Relaxed surfaces of Ag2SeCl6 (R-3)

Miller indices refer to the conventional cell with roughly a = 6.8 Å, c = 18.1 Å. A slab's termination, or an adsorbate's site, needn't be the most stable one. Unless it was free, the lattice is the bulk crystal's, which may come from another functional.

A (0001) slab (6 Ag, 18 Cl and 3 Se atoms), relaxed in r2SCAN+rVV10 with the first 9 atoms held:
27
Lattice="6.626 0 0 -3.313 5.7383 0 0 0 28.383" pbc="T T F"
Cl -1.192 2.211 12.79
Cl 1.994 3.601 12.79
Cl -0.802 5.665 12.79
Ag 0 0 13.433
Se 0 3.826 14.192
Ag 3.313 1.913 14.95
Cl 0.802 1.986 15.593
Cl -1.994 4.05 15.593
Cl 1.192 5.44 15.593
Cl -0.833 1.814 7.235
Cl 2.159 4.11 7.235
Cl -1.326 5.553 7.235
Ag 3.313 1.913 8.222
Se 0 0 8.587
Ag 0 3.826 9.305
Cl 4.654 0.189 10.031
Cl 1.15 1.614 10.031
Cl 4.136 3.936 10.031
Cl 2.163 0.299 18.352
Cl 5.285 1.724 18.352
Cl 2.49 3.715 18.352
Ag 0 3.826 19.078
Se 3.313 1.913 19.796
Ag 0 0 20.161
Cl 4.146 0.099 21.148
Cl 1.326 2.098 21.148
Cl 4.467 3.541 21.148

A (10-17) slab (10 Ag, 30 Cl and 5 Se atoms), relaxed in r2SCAN+rVV10 with the first 21 atoms held:
45
Lattice="6.626 0 0 -3.313 14.5094 0 0 0 27.074" pbc="T T F"
Ag 0 3.238 11.289
Se 3.313 5.295 11.326
Ag 0 7.353 11.363
Cl 1.192 9.641 11.622
Cl 2.511 3.058 11.911
Cl -1.994 10.923 12.157
Cl 5.307 4.963 12.706
Cl 0.802 12.828 12.952
Cl 2.121 6.245 13.242
Ag 3.313 8.533 13.5
Se 0 10.591 13.537
Ag 3.313 12.648 13.574
Cl 1.192 0.426 13.832
Cl -0.802 8.353 14.122
Cl 4.632 1.709 14.368
Cl 1.994 10.258 14.917
Cl 0.802 3.614 15.163
Cl -1.192 11.541 15.452
Se 0 1.377 15.748
Ag 0 13.829 15.711
Ag 3.313 3.434 15.785
Cl -1.866 13.836 7.157
Cl 4.915 0.585 7.448
Cl 0.999 2.294 8.547
Se 0.139 0.066 8.783
Cl 2.645 12.246 9.166
Ag 3.425 1.862 9.415
Cl 4.482 4.383 9.445
Cl 1.327 5.639 9.961
Ag 0.577 13.044 10.087
Cl -1.47 14.169 10.6
Cl 4.113 7.551 10.789
Cl 5.417 0.979 10.92
Cl 4.522 5.693 16.154
Cl 2.513 13.63 16.285
Cl 1.47 7.013 16.474
Ag -0.577 8.138 16.987
Cl 1.986 1.033 17.112
Cl 5.457 2.289 17.629
Ag -0.112 4.81 17.659
Cl 3.981 8.936 17.908
Se 3.174 6.606 18.291
Cl 2.314 4.378 18.527
Cl 5.024 6.087 19.626
Cl 1.866 7.345 19.917

A (01-15) slab (8 Ag, 24 Cl and 4 Se atoms), relaxed in r2SCAN+rVV10 with the first 14 atoms held:
36
Lattice="6.626 0 0 3.313 11.0777 0 0 0 27.3635" pbc="T T F"
Cl 7.429 7.581 11.477
Cl 2.121 1.407 11.839
Se 3.313 3.508 12.234
Cl 4.505 5.61 12.629
Cl 9.137 10.513 12.991
Cl 1.319 4.41 13.33
Ag 6.626 10.901 13.51
Ag 6.626 2.24 13.854
Cl 5.307 8.731 14.033
Cl 4.115 2.627 14.372
Cl 8.747 7.531 14.734
Se 3.313 9.632 15.13
Cl 1.192 0.655 15.525
Cl 5.824 5.559 15.887
Cl 5.473 9.27 7.328
Cl 8.226 7.342 8.082
Ag 3.232 9.369 8.47
Cl 5.171 6.37 9.122
Se 6.505 8.421 9.329
Cl 7.778 10.434 9.534
Cl 2.464 4.356 10.139
Cl 4.735 9.42 10.704
Ag 6.619 4.92 10.837
Ag 3.263 7.234 10.994
Cl 5.282 2.635 11.149
Cl 7.97 10.505 16.215
Ag 3.363 5.906 16.37
Ag 6.633 8.22 16.527
Cl 1.891 3.72 16.659
Cl 4.163 8.784 17.224
Cl 5.474 2.706 17.829
Se 6.747 4.719 18.035
Cl 8.081 6.77 18.241
Ag 3.394 3.771 18.894
Cl 5.026 5.798 19.282
Cl 7.779 3.87 20.035

A (10-14) slab (8 Ag, 24 Cl and 4 Se atoms), relaxed in r2SCAN+rVV10 with the first 14 atoms held:
36
Lattice="6.626 0 0 0 9.4756 0 0 0 28.7242" pbc="T T F"
Ag 0 2.642 12.153
Cl 4.115 6.946 12.623
Cl 2.511 2.321 12.716
Se 3.313 4.633 12.669
Ag 0 6.625 13.186
Cl 5.307 3.988 13.934
Cl 1.192 8.79 13.97
Cl 4.632 0.436 14.79
Cl 2.121 5.11 14.754
Ag 3.313 7.275 15.539
Cl 0.802 2.103 16.008
Cl 5.824 6.955 16.101
Se 0 9.267 16.055
Ag 3.313 1.783 16.571
Cl 1.435 9.318 7.212
Cl 4.906 0.982 7.793
Cl 5.962 7.3 8.793
Se 0.131 0.164 8.968
Cl 0.987 2.403 9.274
Ag 3.41 1.756 9.983
Ag 3.904 7.774 9.955
Cl 4.472 4.225 10.603
Cl 1.846 8.821 10.633
Cl 5.397 0.555 11.257
Cl 1.338 5.28 11.417
Cl 1.975 8.62 17.307
Cl 4.542 3.87 17.467
Cl 5.467 0.2 18.122
Cl 1.467 5.079 18.092
Ag 6.529 2.669 18.741
Ag 6.035 6.126 18.769
Cl 2.326 2.022 19.451
Se 3.182 4.261 19.756
Cl 3.977 6.601 19.931
Cl 5.033 3.443 20.931
Cl 1.878 4.583 21.513

A (0001) slab (8 Ag, 24 Cl and 4 Se atoms), relaxed in r2SCAN+rVV10 with the first 12 atoms held:
36
Lattice="6.626 0 0 -3.313 5.7383 0 0 0 33.973" pbc="T T F"
Ag 0 0 13.433
Se 0 3.826 14.192
Ag 3.313 1.913 14.95
Cl 0.802 1.986 15.593
Cl -1.994 4.05 15.593
Cl 1.192 5.44 15.593
Cl 2.121 0.298 18.38
Cl 5.307 1.688 18.38
Cl 2.511 3.752 18.38
Ag 0 3.826 19.023
Se 3.313 1.913 19.782
Ag 0 0 20.54
Cl -0.832 1.813 7.271
Cl 2.159 4.112 7.271
Cl -1.327 5.552 7.271
Ag 3.313 1.913 8.257
Se 0 0 8.622
Ag 0 3.826 9.338
Cl 4.655 0.189 10.067
Cl 1.149 1.612 10.067
Cl 4.135 3.937 10.067
Cl -1.192 2.221 12.817
Cl 1.985 3.595 12.817
Cl -0.793 5.66 12.817
Cl 4.106 0.079 21.156
Cl 1.328 2.143 21.156
Cl 4.505 3.517 21.156
Cl -0.822 1.801 23.906
Cl 2.164 4.126 23.906
Cl -1.342 5.549 23.906
Ag 3.313 1.913 24.635
Se 0 0 25.351
Ag 0 3.826 25.716
Cl 4.64 0.186 26.702
Cl 1.154 1.627 26.702
Cl 4.145 3.925 26.702
